Relaxed structures: R-3m Ca2PI(10-14) on Fd-3m Si(100)

2 cells of Ca2PI(10-14) on 5 of Si(100), with [1-210] along [01-3]; the film is strained by +0.1% and −3.4% in the plane and +1.0% along its normal. The learned potential PET-MAD placed the film on the substrate, for up to three pairs of terminations. DFT then relaxed up to 6 Å on each side of the interface, with the rest of the substrate held and the rest of the film rigid, and the same atoms of each slab alone.

The interface (24 Ca, 10 H, 12 I, 12 P and 85 Si atoms), relaxed in r2SCAN+rVV10:
143
Lattice="3.8403 7.6806 0 -7.6806 3.8403 0 0 0 56" pbc="T T F"
H -1.917 1.659 7.47
H -5.758 5.5 7.47
H -1.917 5.5 7.47
H 1.923 5.5 7.47
H -1.917 9.34 7.47
H -5.766 3.691 8.62
H -1.926 3.691 8.62
H -5.766 7.531 8.62
H -1.926 7.531 8.62
H 1.915 7.531 8.62
Si -1.92 2.223 8.844
Si -5.761 6.063 8.844
Si -1.92 6.063 8.844
Si 1.92 6.063 8.844
Si -1.92 9.904 8.844
Si -0.001 1.895 10.135
Si -3.842 5.736 10.135
Si -0.001 5.736 10.135
Si -3.842 9.576 10.135
Si -0.001 9.576 10.135
Si -3.84 3.818 11.492
Si 0 3.818 11.492
Si -3.84 7.658 11.492
Si 0 7.658 11.492
Si -3.84 11.498 11.492
Si -5.761 3.842 12.848
Si -1.921 3.842 12.848
Si 1.92 3.842 12.848
Si -1.921 7.683 12.848
Si 1.92 7.683 12.848
Si -1.92 1.92 14.202
Si -5.76 5.76 14.202
Si -1.92 5.76 14.202
Si 1.92 5.76 14.202
Si -1.92 9.601 14.202
Si -3.84 1.92 15.56
Si 0 1.92 15.56
Si -3.84 5.76 15.56
Si 0 5.76 15.56
Si -3.84 9.601 15.56
Si 0 0 16.918
Si -3.84 3.84 16.918
Si 0 3.84 16.918
Si -3.84 7.681 16.918
Si 0 7.681 16.918
Si -5.76 3.84 18.276
Si -1.92 3.84 18.276
Si 1.92 3.84 18.276
Si -1.92 7.681 18.276
Si 1.92 7.681 18.276
Si -1.92 1.92 19.634
Si -5.76 5.76 19.634
Si -1.92 5.76 19.634
Si 1.92 5.76 19.634
Si -1.92 9.601 19.634
Si -3.84 1.92 20.991
Si 0 1.92 20.991
Si -3.84 5.76 20.991
Si 0 5.76 20.991
Si -3.84 9.601 20.991
Si 0 0 22.349
Si -3.84 3.84 22.349
Si 0 3.84 22.349
Si -3.84 7.681 22.349
Si 0 7.681 22.349
Si -5.76 3.84 23.707
Si -1.92 3.84 23.707
Si 1.92 3.84 23.707
Si -1.92 7.681 23.707
Si 1.92 7.681 23.707
Si -1.92 1.92 25.064
Si -5.76 5.76 25.064
Si -1.92 5.76 25.064
Si 1.92 5.76 25.064
Si -1.92 9.601 25.064
Si -0.01 5.729 26.413
Si -3.846 5.821 26.422
Si -0.007 9.548 26.413
Si -3.82 9.66 26.41
Si 0.013 1.916 26.461
Si -3.862 3.834 27.661
Si -7.612 3.843 27.848
Si -0.047 3.858 27.823
Si -0.04 7.598 27.805
Si -3.787 7.789 27.788
Si -2.04 3.839 29.099
Si 1.963 3.944 29.102
Si 1.947 7.683 29.121
Si -5.636 3.809 29.186
Si -1.925 7.653 29.286
Si -2.465 1.906 30.328
Si -5.203 5.843 30.279
Si 1.163 5.853 30.269
Si -2.801 5.665 30.426
Si -1.033 9.551 30.515
Ca -3.853 8.063 32.103
Ca -5.617 4.435 32.711
P -2.831 5.422 32.722
P -1.3 9.308 32.775
Ca -0.273 6.568 32.995
I 2.867 7.274 33.035
Ca -2.241 2.62 33.142
I 0.853 3.537 33.206
Ca -2.805 5.469 35.635
Ca -0.968 9.262 35.689
P -0.264 6.573 35.931
P -2.23 2.71 35.965
I -5.961 4.6 36.014
I -4.073 8.427 36.038
Ca 2.336 7.636 36.245
Ca 0.404 3.825 36.272
Ca -2.035 2.632 38.816
Ca -0.115 6.473 38.816
P 0.555 3.737 39.082
I -3.287 5.657 39.082
P 2.475 7.578 39.082
I -1.367 9.498 39.082
Ca -6.456 4.843 39.348
Ca -4.536 8.683 39.348
Ca 0.714 3.658 41.93
Ca 2.634 7.498 41.93
I -2.458 2.843 42.196
P -6.297 4.763 42.197
I -0.538 6.683 42.196
P -4.377 8.604 42.197
Ca -3.707 5.869 42.462
Ca -1.787 9.709 42.462
Ca -6.143 4.685 45.058
Ca -4.223 8.525 45.058
I 0.298 3.863 45.254
P -3.557 5.792 45.286
I 2.218 7.703 45.254
P -1.637 9.632 45.286
Ca -2.88 3.055 45.54
Ca -0.96 6.895 45.54
Ca -3.367 5.695 48.121
Ca -1.447 9.536 48.121
P -2.683 2.955 48.363
P -0.763 6.795 48.363
Ca -0.185 4.106 48.46
I -6.566 4.892 48.515
Ca 1.735 7.947 48.46
I -4.645 8.733 48.515

The strained slab of R-3m Ca2PI(10-14) alone (24 Ca, 12 I and 12 P atoms), relaxed in r2SCAN+rVV10:
48
Lattice="3.8403 7.6806 0 -7.6806 3.8403 0 0 0 28.8" pbc="T T F"
I 0.858 3.654 6.491
I 2.779 7.494 6.491
Ca -5.535 4.449 6.562
Ca -3.615 8.29 6.562
P -3.026 5.596 6.668
P -1.106 9.436 6.668
Ca -2.347 2.856 6.913
Ca -0.426 6.696 6.913
Ca -2.822 5.493 9.491
Ca -0.902 9.333 9.49
P -2.15 2.756 9.742
P -0.229 6.597 9.742
I -6.009 4.686 9.772
I -4.089 8.526 9.772
Ca 0.431 3.866 9.989
Ca 2.352 7.706 9.989
Ca -2.001 2.681 12.577
Ca -0.081 6.521 12.577
P 0.588 3.786 12.844
I -3.253 5.706 12.843
P 2.508 7.626 12.844
I -1.333 9.546 12.843
Ca -6.423 4.891 13.109
Ca -4.503 8.732 13.109
Ca 0.748 3.707 15.691
Ca 2.668 7.547 15.691
I -2.425 2.891 15.957
P -6.264 4.812 15.958
I -0.505 6.732 15.957
P -4.344 8.652 15.958
Ca -3.674 5.917 16.224
Ca -1.754 9.758 16.224
Ca -6.11 4.733 18.82
Ca -4.19 8.574 18.82
I 0.331 3.912 19.016
P -3.524 5.84 19.048
I 2.251 7.752 19.016
P -1.604 9.681 19.048
Ca -2.846 3.103 19.301
Ca -0.926 6.944 19.301
Ca -3.333 5.744 21.883
Ca -1.413 9.584 21.883
P -2.65 3.003 22.124
P -0.73 6.844 22.124
Ca -0.152 4.155 22.221
Ca 1.769 7.995 22.221
I -6.532 4.941 22.276
I -4.612 8.781 22.276
